Relaxed crystal structures

EuYBi (I4/mmm), relaxed in r2SCAN+rVV10:
{"group": "I4/mmm", "cell": {"a": 4.77, "c": 17.223}, "sites": [["Eu", "4e", 0, 0, 0.1755], ["Y", "4c", 0, 0.5, 0], ["Bi", "4e", 0, 0, 0.369]]}

ThBi2 (I4/mmm), relaxed in r2SCAN+rVV10:
{"group": "I4/mmm", "cell": {"a": 4.517, "c": 18.661}, "sites": [["Th", "4e", 0, 0, 0.1392], ["Bi", "4c", 0, 0.5, 0], ["Bi", "4e", 0, 0, 0.3169]]}

ThGeBi (I4/mmm), relaxed in r2SCAN+rVV10:
{"group": "I4/mmm", "cell": {"a": 4.263, "c": 18.357}, "sites": [["Th", "4e", 0, 0, 0.1209], ["Ge", "4c", 0, 0.5, 0], ["Bi", "4e", 0, 0, 0.309]]}

GdBiTe (I4/mmm), relaxed in r2SCAN+rVV10:
{"group": "I4/mmm", "cell": {"a": 4.372, "c": 18.838}, "sites": [["Gd", "4e", 0, 0, 0.1434], ["Bi", "4c", 0, 0.5, 0], ["Te", "4e", 0, 0, 0.3126]]}

LaBi2 (I4/mmm), relaxed in r2SCAN+rVV10:
{"group": "I4/mmm", "cell": {"a": 4.583, "c": 18.837}, "sites": [["La", "4e", 0, 0, 0.1441], ["Bi", "4c", 0, 0.5, 0], ["Bi", "4e", 0, 0, 0.321]]}

BiPuTe (I4/mmm), relaxed in r2SCAN+rVV10:
{"group": "I4/mmm", "cell": {"a": 4.418, "c": 18.733}, "sites": [["Pu", "4e", 0, 0, 0.1447], ["Bi", "4c", 0, 0.5, 0], ["Te", "4e", 0, 0, 0.3164]]}

BiAcTe (I4/mmm), relaxed in PBE:
{"group": "I4/mmm", "cell": {"a": 4.613, "c": 20.181}, "sites": [["Ac", "4e", 0, 0, 0.1434], ["Bi", "4c", 0, 0.5, 0], ["Te", "4e", 0, 0, 0.3134]]}

AcBiPo (I4/mmm), relaxed in r2SCAN+rVV10:
{"group": "I4/mmm", "cell": {"a": 4.635, "c": 20.297}, "sites": [["Ac", "4e", 0, 0, 0.1384], ["Bi", "4c", 0, 0.5, 0], ["Po", "4e", 0, 0, 0.3125]]}

AcBiPo (I4/mmm), relaxed in r2SCAN:
{"group": "I4/mmm", "cell": {"a": 4.658, "c": 20.497}, "sites": [["Ac", "4e", 0, 0, 0.1386], ["Bi", "4c", 0, 0.5, 0], ["Po", "4e", 0, 0, 0.3124]]}

BiThTe (I4/mmm), relaxed in PBE:
{"group": "I4/mmm", "cell": {"a": 4.527, "c": 18.413}, "sites": [["Th", "4e", 0, 0, 0.1378], ["Bi", "4c", 0, 0.5, 0], ["Te", "4e", 0, 0, 0.3148]]}

BiUTe (I4/mmm), relaxed in r2SCAN+rVV10:
{"group": "I4/mmm", "cell": {"a": 4.43, "c": 18.718}, "sites": [["U", "4e", 0, 0, 0.1403], ["Bi", "4c", 0, 0.5, 0], ["Te", "4e", 0, 0, 0.3136]]}

BiNpTe (I4/mmm), relaxed in r2SCAN+rVV10:
{"group": "I4/mmm", "cell": {"a": 4.424, "c": 18.841}, "sites": [["Np", "4e", 0, 0, 0.1427], ["Bi", "4c", 0, 0.5, 0], ["Te", "4e", 0, 0, 0.3143]]}

UBiPo (I4/mmm), relaxed in r2SCAN+rVV10:
{"group": "I4/mmm", "cell": {"a": 4.487, "c": 19.004}, "sites": [["U", "4e", 0, 0, 0.1349], ["Bi", "4c", 0, 0.5, 0], ["Po", "4e", 0, 0, 0.3126]]}
